Relaxed structures: Fm-3m LiBr(100) on Fddd Sc2S3(001)

8 cells of LiBr(100) on 3 of Sc2S3(001), with [010] along [010]; the film is strained by +1.8% and −4.6% in the plane and +1.4% along its normal. The learned potential PET-MAD placed the film on the substrate, for up to three pairs of terminations. DFT then relaxed up to 6 Å on each side of the interface, with the rest of the substrate held and the rest of the film rigid, and the same atoms of each slab alone.

The interface (56 Br, 56 Li, 72 S and 48 Sc atoms), relaxed in r2SCAN+rVV10:
232
Lattice="8.4602 6.0181 0 -10.6515 6.0181 0 0 0 53.76" pbc="T T F"
S -6.541 4.431 6.912
S -0.171 4.431 6.912
S 6.2 4.431 6.912
S -8.393 7.607 6.916
S -2.022 7.607 6.916
S 4.348 7.607 6.916
Sc -2.142 3.014 7.177
Sc 4.229 3.014 7.177
Sc -0.052 9.032 7.177
Sc -5.329 3.011 8.653
Sc 1.042 3.011 8.653
Sc -7.467 6.021 8.689
Sc -1.096 6.021 8.689
Sc 5.274 6.021 8.689
Sc -3.239 9.029 8.653
S -1.089 1.504 8.782
S -3.199 4.516 8.782
S 3.172 4.516 8.782
S -5.369 7.522 8.782
S 1.001 7.522 8.782
S -1.109 10.534 8.782
S 2.132 1.573 10.517
S -6.412 4.447 10.518
S -0.041 4.447 10.518
S -2.149 7.591 10.517
S 4.221 7.591 10.517
S -4.322 10.466 10.518
Sc -2.141 3.01 10.633
Sc 4.229 3.009 10.633
Sc -0.052 9.028 10.633
Sc -5.326 3.009 12.394
Sc 1.045 3.009 12.394
Sc -3.236 9.027 12.394
S -1.07 1.571 12.453
S -3.211 4.447 12.453
S 3.16 4.447 12.453
S -5.351 7.589 12.453
S 1.019 7.589 12.453
S -1.121 10.465 12.453
Sc 0 0 14.187
S 2.082 1.552 14.24
S -6.363 4.466 14.24
S 0.008 4.466 14.24
Sc -4.281 6.018 14.187
Sc 2.09 6.018 14.187
S -2.199 7.57 14.24
S 4.171 7.57 14.24
S -4.273 10.485 14.24
Sc -2.14 3.009 14.293
Sc 4.23 3.009 14.293
Sc -0.051 9.027 14.293
S -1.008 1.483 16.026
S -3.273 4.535 16.026
S 3.097 4.535 16.026
S -5.288 7.501 16.026
S 1.082 7.501 16.026
S -1.184 10.554 16.026
Sc -5.326 3.009 16.085
Sc 1.045 3.009 16.085
Sc -3.236 9.027 16.085
Sc 0 0 17.908
Sc -4.281 6.018 17.908
Sc 2.09 6.018 17.908
S 2.052 1.526 17.966
S -6.333 4.492 17.966
S 0.037 4.492 17.966
S -2.229 7.545 17.966
S 4.142 7.545 17.966
S -4.244 10.51 17.966
Sc -7.466 6.018 19.7
Sc -1.096 6.018 19.7
Sc 5.275 6.018 19.7
S -1.037 1.457 19.753
Sc -5.326 3.009 19.806
Sc 1.045 3.009 19.806
S -3.244 4.561 19.753
S 3.126 4.561 19.753
S -5.318 7.476 19.753
S 1.053 7.476 19.753
Sc -3.236 9.027 19.806
S -1.155 10.579 19.753
S -6.396 4.58 21.539
S -0.025 4.58 21.539
S 6.345 4.58 21.539
S -8.536 7.456 21.539
S -2.166 7.456 21.539
S 4.205 7.456 21.539
Sc 0 0 21.598
Sc -4.281 6.018 21.598
Sc 2.09 6.018 21.598
S -3.205 4.593 23.437
S 3.192 4.551 23.435
Sc -7.467 6.023 23.402
Sc -1.1 6.03 23.364
Sc 5.281 5.999 23.375
S 0.993 7.478 23.425
S -1.073 1.417 23.453
S -5.37 7.463 23.486
S -1.113 10.609 23.493
Sc -2.139 3 25.177
S -0.023 4.488 25.155
Sc 2.097 6.012 25.229
S 4.206 7.539 25.177
Sc 4.229 3.026 25.318
S -6.421 4.529 25.267
S 6.287 4.573 25.315
Sc -4.26 6.029 25.318
S -8.493 7.484 25.311
S -2.105 7.46 25.292
Sc -0.06 9.012 25.272
Sc 8.444 6.021 25.36
Sc -0.996 5.874 26.91
Sc 5.187 6.145 26.939
S -1.197 1.515 27.006
S -3.098 4.523 26.97
S 3.213 4.612 27.012
Sc -7.437 5.978 26.976
S 0.952 7.443 26.973
S -5.423 7.475 27.067
S -1.029 10.554 27.065
Li -2.274 3.103 28.86
Li 2.037 6.195 28.866
Br -0.154 4.705 29.227
Br 4.522 7.071 29.419
Li -5.13 7.415 29.599
Li -1.073 10.286 29.599
Br -7.255 5.734 29.711
Br -2.992 8.696 30.17
Br -0.235 0.428 30.292
Br 3.917 3.384 30.301
Br -3.648 4.982 30.372
Br 0.731 8.097 30.377
Li 1.923 1.79 30.552
Li -5.751 3.619 30.568
Li 6.12 4.845 30.563
Li -1.495 6.588 30.604
Li -0.314 0.461 32.925
Li 3.912 3.47 32.93
Br -1.91 2.704 33.046
Li -3.527 4.953 33.006
Br 2.313 5.709 33.049
Li 0.719 7.973 33.011
Br 1.802 1.961 33.091
Br -5.629 3.447 33.128
Br 6.026 4.982 33.089
Br -1.391 6.444 33.114
Br -5.153 7.203 33.1
Li -3.014 8.727 33.058
Br -0.872 10.249 33.099
Li 0.192 4.219 33.315
Li -7.248 5.725 33.339
Li 4.432 7.217 33.299
Br -0.311 0.447 35.874
Li 1.804 1.951 35.874
Li -1.916 2.703 35.874
Li -5.637 3.456 35.874
Br 3.919 3.456 35.874
Br 0.199 4.208 35.874
Br -3.522 4.96 35.874
Li 6.034 4.96 35.874
Br -7.242 5.713 35.874
Li 2.314 5.713 35.874
Li -1.406 6.465 35.874
Li -5.127 7.217 35.874
Br 4.429 7.217 35.874
Br 0.709 7.969 35.874
Br -3.012 8.722 35.874
Li -0.897 10.226 35.874
Li -0.311 0.447 38.633
Br 1.804 1.951 38.633
Br -1.916 2.703 38.633
Br -5.637 3.456 38.633
Li 3.919 3.456 38.633
Li 0.199 4.208 38.633
Li -3.522 4.96 38.633
Br 6.034 4.96 38.633
Li -7.242 5.713 38.633
Br 2.314 5.713 38.633
Br -1.406 6.465 38.633
Br -5.127 7.217 38.633
Li 4.429 7.217 38.633
Li 0.709 7.969 38.633
Li -3.012 8.722 38.633
Br -0.897 10.226 38.633
Br -0.311 0.447 41.391
Li 1.804 1.951 41.391
Li -1.916 2.703 41.391
Li -5.637 3.456 41.391
Br 3.919 3.456 41.391
Br 0.199 4.208 41.391
Br -3.522 4.96 41.391
Li 6.034 4.96 41.391
Br -7.242 5.713 41.391
Li 2.314 5.713 41.391
Li -1.406 6.465 41.391
Li -5.127 7.217 41.391
Br 4.429 7.217 41.391
Br 0.709 7.969 41.391
Br -3.012 8.722 41.391
Li -0.897 10.226 41.391
Br 1.808 1.95 44.1
Br -1.913 2.703 44.1
Br -5.633 3.455 44.1
Br 6.038 4.959 44.1
Br 2.317 5.712 44.1
Br -1.403 6.464 44.1
Br -5.123 7.216 44.1
Br -0.893 10.225 44.1
Li -0.305 0.451 44.196
Li 3.925 3.46 44.196
Li 0.205 4.213 44.196
Li -3.515 4.965 44.196
Li -7.236 5.717 44.196
Li 4.435 7.221 44.196
Li 0.715 7.974 44.196
Li -3.006 8.726 44.196
Li 1.805 1.953 46.672
Li -1.916 2.705 46.672
Li -5.636 3.458 46.672
Li 6.035 4.962 46.672
Li 2.314 5.714 46.672
Li -1.406 6.467 46.672
Li -5.127 7.219 46.672
Li -0.896 10.228 46.672
Br -0.309 0.443 46.923
Br 3.921 3.452 46.923
Br 0.201 4.204 46.923
Br -3.519 4.956 46.923
Br -7.24 5.709 46.923
Br 4.431 7.213 46.923
Br 0.711 7.965 46.923
Br -3.01 8.718 46.923

The strained slab of Fm-3m LiBr(100) alone (56 Br and 56 Li atoms), relaxed in r2SCAN+rVV10:
112
Lattice="8.4602 6.0181 0 -10.6515 6.0181 0 0 0 30.24" pbc="T T F"
Br -0.309 0.45 6.829
Br 3.927 3.447 6.827
Br 0.206 4.205 6.829
Br -3.513 4.959 6.826
Br -7.239 5.705 6.828
Br 4.428 7.211 6.828
Br 0.714 7.965 6.83
Br -3.006 8.72 6.829
Li 1.8 1.965 7.085
Li -1.908 2.688 7.083
Li -5.631 3.464 7.084
Li 6.035 4.958 7.081
Li 2.302 5.725 7.084
Li -1.401 6.453 7.085
Li -5.132 7.219 7.082
Li -0.881 10.212 7.084
Li -0.3 0.45 9.531
Li 3.925 3.463 9.54
Li -3.521 4.966 9.545
Li 4.432 7.218 9.543
Li 0.711 7.972 9.549
Li -3.012 8.73 9.532
Li 0.198 4.213 9.56
Li -7.235 5.712 9.553
Br 1.815 1.952 9.659
Br -1.913 2.7 9.658
Br -5.633 3.453 9.658
Br 6.045 4.961 9.658
Br 2.32 5.709 9.659
Br -1.4 6.46 9.658
Br -5.12 7.213 9.657
Br -0.892 10.224 9.659
Br -0.307 0.446 12.365
Li 1.808 1.951 12.365
Li -1.912 2.703 12.365
Li -5.633 3.455 12.365
Br 3.923 3.455 12.365
Br 0.203 4.207 12.365
Br -3.518 4.96 12.365
Li 6.038 4.96 12.365
Br -7.238 5.712 12.365
Li 2.318 5.712 12.365
Li -1.403 6.464 12.365
Li -5.123 7.216 12.365
Br 4.433 7.216 12.365
Br 0.712 7.969 12.365
Br -3.008 8.721 12.365
Li -0.893 10.225 12.365
Li -0.307 0.446 15.124
Br 1.808 1.951 15.124
Br -1.912 2.703 15.124
Br -5.633 3.455 15.124
Li 3.923 3.455 15.124
Li 0.203 4.207 15.124
Li -3.518 4.96 15.124
Br 6.038 4.96 15.124
Li -7.238 5.712 15.124
Br 2.318 5.712 15.124
Br -1.403 6.464 15.124
Br -5.123 7.216 15.124
Li 4.433 7.216 15.124
Li 0.712 7.969 15.124
Li -3.008 8.721 15.124
Br -0.893 10.225 15.124
Br -0.307 0.446 17.883
Li 1.808 1.951 17.883
Li -1.912 2.703 17.883
Li -5.633 3.455 17.883
Br 3.923 3.455 17.883
Br 0.203 4.207 17.883
Br -3.518 4.96 17.883
Li 6.038 4.96 17.883
Br -7.238 5.712 17.883
Li 2.318 5.712 17.883
Li -1.403 6.464 17.883
Li -5.123 7.216 17.883
Br 4.433 7.216 17.883
Br 0.712 7.969 17.883
Br -3.008 8.721 17.883
Li -0.893 10.225 17.883
Br 1.811 1.95 20.592
Br -1.909 2.702 20.592
Br -5.629 3.454 20.592
Br 6.042 4.959 20.592
Br 2.321 5.711 20.592
Br -1.399 6.463 20.592
Br -5.12 7.216 20.592
Br -0.89 10.225 20.592
Li -0.301 0.451 20.687
Li 3.929 3.459 20.687
Li 0.209 4.212 20.687
Li -3.512 4.964 20.687
Li -7.232 5.716 20.687
Li 4.439 7.221 20.687
Li 0.718 7.973 20.687
Li -3.002 8.725 20.687
Li 1.808 1.952 23.163
Li -1.912 2.705 23.163
Li -5.633 3.457 23.163
Li 6.038 4.961 23.163
Li 2.318 5.714 23.163
Li -1.402 6.466 23.163
Li -5.123 7.218 23.163
Li -0.893 10.227 23.163
Br -0.305 0.442 23.414
Br 3.925 3.451 23.414
Br 0.205 4.203 23.414
Br -3.516 4.956 23.414
Br -7.236 5.708 23.414
Br 4.435 7.212 23.414
Br 0.714 7.965 23.414
Br -3.006 8.717 23.414
